Relaxed structures from a DFT study of the In vacancy at the perfect screw dislocation in InP (F-43m)

They can include metastable forms and reference structures, such as a clean host or a free molecule. Learned potentials proposed many of the starting structures, and made any amorphous part.

The defect in the perfect supercell (In287P288, charge -1, net moment 2 μB), relaxed in r2SCAN:
575
Lattice="21.7031 -20.4618 0 21.7031 20.4618 0 0 0 16.707" pbc="T T T"
In 21.7 -20.459 0
P 21.703 -17.901 0
In 24.113 -17.049 0
P 16.879 -14.494 0
P 24.115 -14.491 0
In 19.29 -13.64 0
In 26.527 -13.636 -0.001
P 12.055 -11.085 0
P 19.291 -11.082 0
P 26.527 -11.081 0.001
In 14.467 -10.232 0
In 21.704 -10.229 0
P 14.469 -7.673 0
P 21.708 -7.67 0
In 9.643 -6.822 0
In 16.881 -6.82 0
In 24.125 -6.821 -0.001
P 9.645 -4.264 0
P 16.882 -4.262 0
P 24.122 -4.262 0
In 4.82 -3.411 0
In 12.057 -3.41 0
In 19.295 -3.408 0
P 4.822 -0.853 0
P 12.057 -0.853 0
P 26.532 -0.856 -0.001
P 19.292 -0.85 0
P 40.996 -0.846 -0.001
In 7.233 0.001 0
In 14.468 0.002 0
In 21.706 0.001 0
P 7.232 2.557 0
P 14.467 2.559 0
P 21.702 2.56 0
P 28.939 2.551 0
P 36.17 2.555 0
In 9.643 3.413 0
In 16.877 3.416 0
In 24.116 3.409 0
In 31.353 3.4 -0.001
P 9.64 5.965 0
P 16.874 5.972 0
P 24.111 5.968 0
P 31.348 5.962 0
In 19.284 6.828 -0.001
In 26.525 6.818 0
In 33.759 6.817 0
P 26.522 9.377 0
In 21.693 10.234 -0.001
In 28.934 10.228 0
P 14.471 12.79 0.02
P 21.697 12.792 0
P 28.935 12.787 0
In 24.108 13.642 0
P 24.113 16.2 0
In 20.494 -17.051 2.088
P 20.497 -14.492 2.088
P 27.731 -14.492 2.088
In 15.672 -13.643 2.088
In 22.909 -13.638 2.088
P 15.673 -11.083 2.088
P 22.91 -11.08 2.089
P 30.145 -11.078 2.084
In 18.086 -10.23 2.088
In 25.324 -10.226 2.087
In 32.562 -10.218 2.078
P 10.85 -7.674 2.089
P 18.088 -7.671 2.089
P 25.338 -7.669 2.083
P 32.536 -7.667 2.066
In 13.262 -6.821 2.089
In 20.502 -6.819 2.088
In 27.764 -6.823 2.067
In 34.933 -6.797 2.07
P 6.028 -4.264 2.088
P 13.264 -4.263 2.089
P 20.501 -4.26 2.089
P 27.75 -4.265 2.083
P 34.955 -4.247 2.068
In 8.439 -3.41 2.088
In 15.676 -3.409 2.089
In 22.916 -3.41 2.087
In 30.177 -3.434 2.057
In 37.369 -3.421 2.079
P 1.205 -0.851 2.088
P 8.44 -0.853 2.089
P 15.675 -0.851 2.089
P 22.912 -0.851 2.088
P 30.152 -0.869 2.082
P 37.374 -0.856 2.084
In 3.615 0.001 2.088
In 10.851 0.002 2.088
In 18.087 0.004 2.089
In 25.328 -0.004 2.086
In 32.568 -0.03 2.067
In 39.78 -0.002 2.086
P 32.558 2.539 2.083
P 3.617 2.559 2.088
P 10.85 2.558 2.088
P 18.084 2.562 2.089
P 25.321 2.556 2.088
P 39.787 2.558 2.088
In 6.028 3.414 2.088
In 13.261 3.417 2.087
In 20.496 3.414 2.088
In 27.735 3.404 2.087
In 34.964 3.405 2.086
P 13.255 5.972 2.084
P 20.492 5.972 2.088
P 27.73 5.964 2.088
P 34.964 5.966 2.088
In 8.44 6.831 2.086
In 15.662 6.835 2.082
In 22.905 6.822 2.088
In 30.143 6.815 2.088
P 15.654 9.397 2.072
P 22.902 9.38 2.088
P 30.14 9.375 2.088
In 18.066 10.245 2.079
In 25.314 10.23 2.088
In 32.552 10.229 2.088
P 18.064 12.802 2.073
P 25.316 12.788 2.089
In 20.481 13.649 2.082
In 27.728 13.64 2.089
P 20.493 16.205 2.085
In 22.903 17.053 2.087
In 21.699 -20.462 4.176
P 21.702 -17.903 4.177
In 24.113 -17.05 4.176
P 16.879 -14.493 4.176
P 24.114 -14.492 4.177
In 19.29 -13.64 4.176
In 26.526 -13.638 4.176
P 12.055 -11.085 4.177
P 19.292 -11.081 4.177
P 26.527 -11.081 4.176
In 14.467 -10.232 4.177
In 21.705 -10.228 4.176
In 28.942 -10.229 4.172
P 14.47 -7.673 4.177
P 21.711 -7.67 4.175
P 28.939 -7.673 4.176
In 9.643 -6.822 4.177
In 16.883 -6.82 4.178
In 24.128 -6.82 4.171
In 31.353 -6.823 4.162
P 9.645 -4.264 4.177
P 16.883 -4.261 4.177
P 24.124 -4.262 4.175
P 31.353 -4.265 4.174
P 38.579 -4.258 4.176
In 4.82 -3.41 4.176
In 12.057 -3.41 4.177
In 19.296 -3.408 4.178
In 26.543 -3.416 4.17
In 33.765 -3.414 4.163
P 4.822 -0.853 4.177
P 12.057 -0.852 4.177
P 26.532 -0.856 4.175
P 33.761 -0.854 4.176
P 40.992 -0.851 4.175
P 19.293 -0.849 4.178
In 7.233 0.002 4.177
In 14.469 0.003 4.176
In 21.707 0.002 4.177
In 28.95 -0.013 4.17
In 36.172 -0.005 4.171
P 28.94 2.549 4.174
P 7.233 2.558 4.177
P 14.466 2.56 4.176
P 21.702 2.561 4.178
P 36.171 2.556 4.176
In 9.645 3.415 4.176
In 16.875 3.42 4.175
In 24.116 3.409 4.177
In 31.354 3.397 4.171
In 38.58 3.409 4.175
P 9.643 5.97 4.176
P 16.871 5.979 4.173
P 24.111 5.968 4.178
P 31.349 5.959 4.175
In 12.054 6.827 4.175
In 19.283 6.83 4.174
In 26.524 6.817 4.177
In 33.759 6.817 4.176
P 12.051 9.381 4.175
P 19.277 9.388 4.17
P 26.521 9.376 4.178
In 14.457 10.242 4.171
In 21.691 10.235 4.174
In 28.934 10.227 4.177
P 14.456 12.798 4.165
P 21.69 12.792 4.173
P 28.934 12.786 4.177
In 16.866 13.648 4.17
In 24.104 13.642 4.175
P 24.112 16.2 4.176
In 19.285 17.052 4.175
In 20.494 -17.051 6.265
P 20.496 -14.492 6.265
P 27.731 -14.492 6.265
In 15.673 -13.642 6.265
In 22.908 -13.639 6.265
P 15.674 -11.083 6.265
P 22.91 -11.081 6.265
P 30.141 -11.081 6.265
In 18.086 -10.229 6.265
In 25.324 -10.229 6.265
In 32.554 -10.224 6.264
P 10.85 -7.675 6.265
P 18.091 -7.671 6.265
P 25.323 -7.672 6.265
P 32.548 -7.669 6.264
In 13.262 -6.821 6.265
In 20.506 -6.819 6.265
In 27.739 -6.822 6.266
In 34.958 -6.814 6.264
P 6.027 -4.264 6.265
P 13.264 -4.263 6.265
P 20.504 -4.26 6.265
P 27.738 -4.264 6.266
P 34.961 -4.258 6.266
In 8.438 -3.41 6.265
In 15.676 -3.408 6.265
In 22.92 -3.411 6.265
In 30.154 -3.418 6.266
In 37.372 -3.411 6.265
P 1.204 -0.851 6.265
P 8.439 -0.853 6.265
P 15.675 -0.85 6.265
P 22.914 -0.852 6.265
P 30.147 -0.857 6.265
P 37.375 -0.852 6.265
In 3.614 0.001 6.265
In 10.851 0.002 6.265
In 18.086 0.006 6.265
In 25.33 -0.005 6.265
In 32.559 -0.006 6.266
In 39.785 -0.002 6.265
P 3.616 2.559 6.265
P 10.85 2.559 6.265
P 18.082 2.566 6.265
P 25.322 2.555 6.265
P 32.555 2.554 6.265
P 39.787 2.558 6.265
In 6.028 3.413 6.265
In 13.261 3.415 6.265
In 20.495 3.417 6.265
In 27.738 3.401 6.265
In 34.966 3.406 6.265
P 13.258 5.971 6.265
P 20.489 5.976 6.265
P 27.731 5.962 6.265
P 34.965 5.967 6.265
In 8.44 6.826 6.265
In 15.666 6.831 6.265
In 22.903 6.823 6.265
In 30.144 6.811 6.265
P 15.664 9.388 6.264
P 22.898 9.382 6.265
P 30.141 9.372 6.265
In 18.076 10.238 6.264
In 25.312 10.23 6.265
In 32.552 10.228 6.265
P 18.073 12.794 6.264
P 25.311 12.789 6.265
In 20.485 13.645 6.265
In 27.725 13.64 6.264
P 20.494 16.202 6.265
In 22.904 17.052 6.265
In 21.699 -20.462 8.354
P 21.702 -17.903 8.354
In 24.113 -17.05 8.354
P 16.879 -14.493 8.353
P 24.114 -14.492 8.354
In 19.29 -13.64 8.354
In 26.526 -13.638 8.355
P 12.055 -11.085 8.353
P 19.292 -11.082 8.354
P 26.527 -11.081 8.354
In 14.467 -10.232 8.354
In 21.705 -10.228 8.354
In 28.942 -10.229 8.359
P 14.47 -7.673 8.353
P 21.71 -7.67 8.355
P 28.939 -7.673 8.356
In 9.643 -6.822 8.353
In 16.883 -6.82 8.353
In 24.127 -6.82 8.359
In 31.354 -6.823 8.368
P 9.645 -4.264 8.353
P 16.883 -4.261 8.353
P 24.124 -4.262 8.356
P 31.352 -4.265 8.357
P 38.579 -4.258 8.354
In 4.82 -3.411 8.353
In 12.057 -3.41 8.353
In 19.296 -3.408 8.353
In 26.543 -3.416 8.361
In 33.764 -3.414 8.368
P 4.822 -0.853 8.353
P 12.057 -0.852 8.353
P 26.532 -0.856 8.356
P 33.761 -0.854 8.355
P 40.992 -0.851 8.354
P 19.293 -0.849 8.352
In 7.233 0.002 8.354
In 14.469 0.003 8.354
In 21.707 0.002 8.353
In 28.95 -0.013 8.361
In 36.172 -0.005 8.358
P 28.94 2.549 8.356
P 7.233 2.558 8.354
P 14.466 2.56 8.354
P 21.702 2.561 8.352
P 36.171 2.556 8.354
In 9.645 3.415 8.354
In 16.875 3.419 8.355
In 24.116 3.409 8.353
In 31.354 3.397 8.36
In 38.58 3.409 8.354
P 9.643 5.97 8.355
P 16.871 5.979 8.357
P 24.111 5.968 8.352
P 31.349 5.959 8.355
In 12.054 6.827 8.355
In 19.283 6.829 8.356
In 26.525 6.817 8.352
In 33.759 6.817 8.354
P 12.051 9.381 8.354
P 19.277 9.388 8.359
P 26.521 9.376 8.352
In 14.458 10.242 8.357
In 21.691 10.235 8.356
In 28.934 10.227 8.352
P 14.457 12.797 8.364
P 21.69 12.792 8.356
P 28.934 12.786 8.352
In 16.866 13.648 8.357
In 24.104 13.642 8.355
P 24.111 16.2 8.354
In 19.285 17.052 8.355
In 20.494 -17.051 10.442
P 20.497 -14.492 10.442
P 27.731 -14.492 10.443
In 15.672 -13.643 10.442
In 22.909 -13.638 10.442
P 15.673 -11.084 10.442
P 22.91 -11.081 10.442
P 30.145 -11.079 10.447
In 18.085 -10.23 10.442
In 25.323 -10.227 10.444
P 10.85 -7.674 10.441
P 18.088 -7.671 10.442
P 25.337 -7.669 10.446
In 13.262 -6.821 10.441
In 20.501 -6.819 10.442
P 6.028 -4.264 10.441
P 13.264 -4.263 10.441
P 20.501 -4.26 10.442
P 27.75 -4.265 10.449
In 8.439 -3.41 10.442
In 15.676 -3.409 10.442
In 22.916 -3.41 10.443
P 1.205 -0.851 10.442
P 8.44 -0.853 10.442
P 15.675 -0.851 10.442
P 22.912 -0.851 10.442
P 30.151 -0.869 10.449
P 37.374 -0.856 10.446
In 3.615 0.001 10.442
In 10.851 0.002 10.442
In 18.087 0.003 10.441
In 25.327 -0.004 10.444
In 39.78 -0.002 10.444
P 32.558 2.538 10.447
P 3.617 2.559 10.442
P 10.85 2.558 10.442
P 18.084 2.562 10.441
P 25.321 2.556 10.442
P 39.787 2.558 10.442
In 6.028 3.414 10.442
In 13.261 3.416 10.442
In 20.496 3.414 10.441
In 27.735 3.404 10.443
In 34.964 3.405 10.444
P 13.255 5.971 10.446
P 20.492 5.973 10.442
P 27.73 5.964 10.441
P 34.964 5.966 10.442
In 8.439 6.83 10.444
In 15.662 6.834 10.448
In 22.905 6.822 10.441
In 30.143 6.815 10.442
P 22.902 9.38 10.442
P 30.14 9.375 10.441
In 25.314 10.23 10.441
In 32.552 10.229 10.442
P 25.315 12.788 10.441
In 20.481 13.649 10.447
In 27.728 13.64 10.441
P 20.493 16.205 10.445
In 22.903 17.053 10.443
In 32.562 -10.219 10.451
P 32.535 -7.668 10.463
In 27.762 -6.823 10.463
In 34.932 -6.798 10.459
P 34.955 -4.248 10.464
In 30.178 -3.434 10.474
In 37.369 -3.421 10.45
In 32.569 -0.031 10.465
P 15.655 9.395 10.455
In 18.066 10.245 10.45
P 18.064 12.801 10.454
In 21.7 -20.459 12.531
P 21.703 -17.901 12.53
In 24.113 -17.049 12.53
P 16.879 -14.494 12.53
P 24.114 -14.491 12.53
In 19.29 -13.641 12.53
In 26.527 -13.636 12.532
P 12.055 -11.085 12.53
P 19.291 -11.082 12.53
P 26.526 -11.081 12.53
In 14.467 -10.232 12.53
In 21.704 -10.229 12.53
In 28.94 -10.22 12.54
P 14.469 -7.673 12.53
P 21.708 -7.671 12.53
P 28.98 -7.669 12.543
In 9.643 -6.822 12.53
In 16.881 -6.82 12.53
In 24.125 -6.821 12.531
P 9.645 -4.264 12.53
P 16.882 -4.261 12.53
P 24.122 -4.262 12.53
P 31.387 -4.292 12.547
In 4.82 -3.411 12.53
In 12.057 -3.41 12.53
In 19.295 -3.408 12.53
In 26.541 -3.417 12.536
P 4.822 -0.853 12.53
P 12.057 -0.853 12.53
P 26.532 -0.856 12.531
P 33.772 -0.902 12.545
P 19.292 -0.85 12.53
P 40.996 -0.846 12.53
In 7.233 0.001 12.53
In 14.468 0.002 12.53
In 21.706 0.001 12.53
In 28.95 -0.012 12.536
In 36.162 -0.008 12.54
P 7.232 2.557 12.531
P 14.467 2.559 12.53
P 21.702 2.56 12.53
P 28.939 2.551 12.53
P 36.17 2.555 12.53
In 9.643 3.413 12.53
In 16.877 3.415 12.53
In 24.116 3.409 12.53
In 31.353 3.4 12.531
In 38.579 3.407 12.531
P 9.641 5.965 12.531
P 16.874 5.972 12.53
P 24.111 5.968 12.53
P 31.348 5.962 12.53
In 12.047 6.834 12.534
In 19.284 6.828 12.531
In 26.525 6.818 12.53
In 33.759 6.817 12.53
P 19.281 9.385 12.533
P 26.522 9.377 12.53
In 21.693 10.234 12.531
In 28.934 10.228 12.53
P 14.472 12.787 12.505
P 21.697 12.792 12.53
P 28.935 12.787 12.529
In 24.108 13.642 12.53
P 24.113 16.2 12.53
In 19.278 17.058 12.533
P 38.575 -4.231 12.552
P 12.023 9.379 12.553
In 14.419 10.241 12.555
In 16.857 13.684 12.554
In 31.439 -6.867 12.662
In 33.834 -3.49 12.664
In 20.494 -17.051 14.619
P 20.497 -14.492 14.619
P 27.731 -14.494 14.619
In 15.672 -13.643 14.618
In 22.909 -13.639 14.619
P 15.673 -11.083 14.619
P 22.909 -11.081 14.619
P 30.143 -11.084 14.618
In 18.086 -10.23 14.619
In 25.324 -10.228 14.619
In 32.518 -10.099 14.617
P 10.85 -7.674 14.619
P 18.088 -7.672 14.619
P 25.329 -7.671 14.619
P 32.874 -7.611 14.616
In 13.262 -6.821 14.619
In 20.502 -6.819 14.619
In 27.753 -6.831 14.62
P 35.019 -4.582 14.623
P 6.027 -4.264 14.618
P 13.263 -4.263 14.619
P 20.501 -4.26 14.619
P 27.747 -4.269 14.619
In 8.439 -3.411 14.618
In 15.676 -3.409 14.619
In 22.916 -3.411 14.618
In 30.175 -3.433 14.619
In 37.251 -3.422 14.619
P 1.205 -0.85 14.619
P 8.439 -0.854 14.619
P 15.675 -0.851 14.619
P 22.911 -0.852 14.619
P 30.154 -0.865 14.619
P 37.378 -0.854 14.618
In 3.615 0.001 14.618
In 10.851 0.001 14.618
In 18.086 0.003 14.619
In 25.327 -0.004 14.619
In 32.572 -0.018 14.618
In 39.779 -0.005 14.618
P 32.556 2.547 14.619
P 3.616 2.558 14.619
P 10.849 2.557 14.618
P 18.084 2.561 14.619
P 25.321 2.556 14.619
P 39.788 2.558 14.618
In 6.027 3.413 14.619
In 13.26 3.415 14.618
In 20.496 3.414 14.618
In 27.735 3.404 14.618
In 34.965 3.405 14.619
P 13.255 5.968 14.618
P 20.492 5.972 14.618
P 27.73 5.965 14.618
P 34.965 5.966 14.619
In 8.44 6.831 14.619
In 15.664 6.825 14.618
In 22.905 6.822 14.618
In 30.143 6.815 14.618
P 15.662 9.378 14.618
P 22.903 9.38 14.618
P 30.141 9.375 14.618
In 18.066 10.244 14.618
In 25.315 10.23 14.618
In 32.552 10.229 14.619
P 18.083 12.8 14.617
P 25.316 12.789 14.618
In 20.491 13.649 14.618
In 27.728 13.64 14.618
P 20.496 16.206 14.618
In 22.904 17.053 14.619
In 31.444 -6.866 16.571
In 33.832 -3.485 16.578
In 28.941 -10.219 16.697
P 28.984 -7.668 16.694
P 31.387 -4.291 16.692
P 38.575 -4.231 16.686
In 26.541 -3.417 16.702
P 33.771 -0.898 16.694
In 28.95 -0.012 16.702
In 36.163 -0.008 16.697
In 38.579 3.408 16.705
In 12.047 6.835 16.702
P 12.023 9.38 16.682
P 19.281 9.385 16.704
In 14.419 10.243 16.68
In 16.855 13.685 16.679
In 19.278 17.057 16.703
